Relaxed structures: P2/c ScTaO4(010) on P4/nmm LiOH(001)

1 cell of ScTaO4(010) on 2 of LiOH(001), with [001] along [110]; the film is strained by +3.5% and −3.2% in the plane and −0.4% along its normal. The learned potential PET-MAD placed the film on the substrate, for up to three pairs of terminations. DFT then relaxed up to 6 Å on each side of the interface, with the rest of the substrate held and the rest of the film rigid, and the same atoms of each slab alone.

The interface (20 H, 20 Li, 52 O, 8 Sc and 8 Ta atoms), relaxed in r2SCAN+rVV10:
108
Lattice="3.5046 3.5046 0 -3.5046 3.5046 0 0 0 56" pbc="T T F"
H 0 1.744 7.176
H 0 5.248 7.176
O 0.003 1.748 8.132
O 0.003 5.253 8.132
Li 0.002 3.501 8.973
Li -1.751 5.254 8.972
Li 1.754 5.254 8.972
Li 0.002 7.006 8.973
O -1.749 3.502 9.816
O 1.756 3.502 9.816
H -1.763 3.493 10.775
H 1.742 3.493 10.775
H -0.009 1.746 11.252
H -0.009 5.251 11.252
O 0 1.752 12.212
O 0 5.257 12.212
Li 0 0 13.054
Li -1.752 1.752 13.054
Li 1.752 1.752 13.054
Li 0 3.505 13.054
O -1.752 3.505 13.896
O 1.752 3.505 13.896
H -1.752 3.505 14.86
H 1.752 3.505 14.86
H 0 1.752 15.334
H 0 5.257 15.334
O 0 1.752 16.298
O 0 5.257 16.298
Li 0 0 17.14
Li -1.752 1.752 17.14
Li 1.752 1.752 17.14
Li 0 3.505 17.14
O -1.752 3.505 17.983
O 1.752 3.505 17.983
H -1.752 3.505 18.947
H 1.752 3.505 18.947
H 0 1.752 19.421
H 0 5.257 19.421
O 0 1.752 20.385
O 0 5.257 20.385
Li 0 0 21.227
Li -1.752 1.752 21.227
Li 1.752 1.752 21.227
Li 0 3.505 21.227
O -1.752 3.505 22.069
O 1.752 3.505 22.069
H -1.77 3.538 23.028
H 1.764 3.457 23.028
H -0.273 2.072 23.515
H 0.33 4.968 23.514
O -0.038 1.873 24.425
O 0.102 5.174 24.425
Li -3.475 3.523 24.941
Li -1.72 5.273 24.976
Li 0.032 3.523 25.468
Li -1.721 1.77 25.612
O 2.061 3.434 26.119
O -1.997 3.611 26.118
H 1.507 2.853 26.687
H -1.442 4.191 26.687
O 0.224 2.095 27.525
O -0.158 4.951 27.524
Sc -3.472 3.523 27.845
Ta 0.033 3.523 28.736
O -1.875 3.19 29.137
O 1.941 3.857 29.137
O 0.151 2.14 30.344
O -0.084 4.906 30.344
Ta -1.719 1.77 30.787
Sc -1.719 5.275 31.534
O -2.085 3.24 31.925
O 2.154 3.805 31.924
O 0.403 2.049 33.197
O -0.334 4.996 33.195
Sc -3.469 3.521 33.593
Ta 0.035 3.524 34.331
O -1.836 3.164 34.808
O 1.905 3.885 34.805
O 0.153 2.131 35.965
O -0.083 4.913 35.963
Ta -1.717 1.77 36.44
Sc -1.718 5.274 37.179
O -2.086 3.243 37.575
O 2.155 3.801 37.573
O 0.403 2.049 38.848
O -0.334 4.996 38.846
Sc -3.469 3.521 39.244
Ta 0.035 3.524 39.981
O -1.836 3.164 40.458
O 1.905 3.885 40.455
O 0.153 2.131 41.615
O -0.083 4.913 41.614
Ta -1.717 1.77 42.09
Sc -1.718 5.274 42.829
O -2.086 3.243 43.225
O 2.155 3.801 43.223
O 0.394 2.043 44.476
O -0.327 5.001 44.472
Sc -3.469 3.52 44.904
Ta 0.035 3.524 45.588
O -1.822 3.195 46.101
O 1.89 3.857 46.097
O 0.145 2.075 47.234
O -0.077 4.974 47.229
Ta -1.718 1.773 47.794
Sc -1.718 5.276 48.268
O -1.877 3.296 48.863
O 1.944 3.751 48.861

The strained slab of P2/c ScTaO4(010) alone (32 O, 8 Sc and 8 Ta atoms), relaxed in r2SCAN+rVV10:
48
Lattice="3.5046 3.5046 0 -3.5046 3.5046 0 0 0 34.56" pbc="T T F"
O 0.208 1.997 6.629
O -0.124 5.038 6.626
Sc -3.464 3.516 7.203
Ta 0.042 3.518 7.694
O -1.828 3.211 8.249
O 1.91 3.827 8.251
O 0.145 2.107 9.392
O -0.066 4.935 9.39
Ta -1.713 1.769 9.893
Sc -1.713 5.275 10.585
O -2.075 3.247 11.009
O 2.154 3.796 11.009
O 0.408 2.049 12.267
O -0.329 4.996 12.265
Sc -3.464 3.521 12.663
Ta 0.039 3.524 13.4
O -1.831 3.164 13.878
O 1.91 3.885 13.875
O 0.158 2.131 15.035
O -0.079 4.913 15.033
Ta -1.713 1.77 15.51
Sc -1.714 5.273 16.249
O -2.081 3.243 16.645
O 2.16 3.801 16.643
O 0.408 2.049 17.917
O -0.329 4.996 17.916
Sc -3.464 3.521 18.314
Ta 0.039 3.524 19.051
O -1.831 3.164 19.528
O 1.91 3.885 19.525
O 0.158 2.131 20.685
O -0.079 4.913 20.683
Ta -1.713 1.77 21.16
Sc -1.714 5.273 21.899
O -2.081 3.243 22.295
O 2.16 3.801 22.293
O 0.399 2.043 23.546
O -0.322 5.001 23.542
Sc -3.464 3.52 23.974
Ta 0.039 3.523 24.658
O -1.817 3.195 25.171
O 1.895 3.857 25.167
O 0.15 2.075 26.304
O -0.073 4.974 26.299
Ta -1.714 1.772 26.864
Sc -1.713 5.276 27.337
O -1.873 3.296 27.933
O 1.948 3.751 27.93
